Relaxed structures from a DFT study of anatase TiO2 with 1 Ge for Ti in 8 formula units; stress-free

They can include metastable forms, forms that only their symmetry keeps from distorting, and reference structures, such as a clean host or a free molecule. Many lattices were held, and may come from another functional. Learned potentials proposed many of the starting structures, and made any amorphous part.

A crystal, started in the anatase structure (GeTi7O16), relaxed in PBEsol with the lattice free:
{"group": "P-42m", "cell": {"a": 5.308, "c": 9.581}, "sites": [["Ge", "1a", 0, 0, 0], ["O", "2g", 0, 0, 0.199], ["O", "2h", 0.5, 0.5, 0.2044], ["O", "4m", 0, 0.5, 0.2929], ["O", "4n", 0.2473, 0.2473, 0.0407], ["O", "4n", 0.249, 0.249, 0.4562], ["Ti", "1d", 0.5, 0.5, 0], ["Ti", "2f", 0, 0.5, 0.5], ["Ti", "4n", 0.2503, 0.2503, 0.2485]]}

A crystal, started in the anatase structure (GeTi7O16), relaxed in r2SCAN+rVV10 with the lattice free:
{"group": "P-42m", "cell": {"a": 5.313, "c": 9.538}, "sites": [["Ge", "1a", 0, 0, 0], ["O", "2g", 0, 0, 0.1993], ["O", "2h", 0.5, 0.5, 0.2049], ["O", "4m", 0, 0.5, 0.2919], ["O", "4n", 0.2467, 0.2467, 0.0392], ["O", "4n", 0.249, 0.249, 0.4566], ["Ti", "1d", 0.5, 0.5, 0], ["Ti", "2f", 0, 0.5, 0.5], ["Ti", "4n", 0.25, 0.25, 0.248]]}

A crystal, started in the anatase structure (GeTi7O16), relaxed in LDA with the lattice free:
{"group": "P-42m", "cell": {"a": 5.267, "c": 9.497}, "sites": [["Ge", "1a", 0, 0, 0], ["O", "2g", 0, 0, 0.1994], ["O", "2h", 0.5, 0.5, 0.2047], ["O", "4m", 0, 0.5, 0.2926], ["O", "4n", 0.2471, 0.2471, 0.0401], ["O", "4n", 0.2489, 0.2489, 0.4565], ["Ti", "1d", 0.5, 0.5, 0], ["Ti", "2f", 0, 0.5, 0.5], ["Ti", "4n", 0.2502, 0.2502, 0.2485]]}
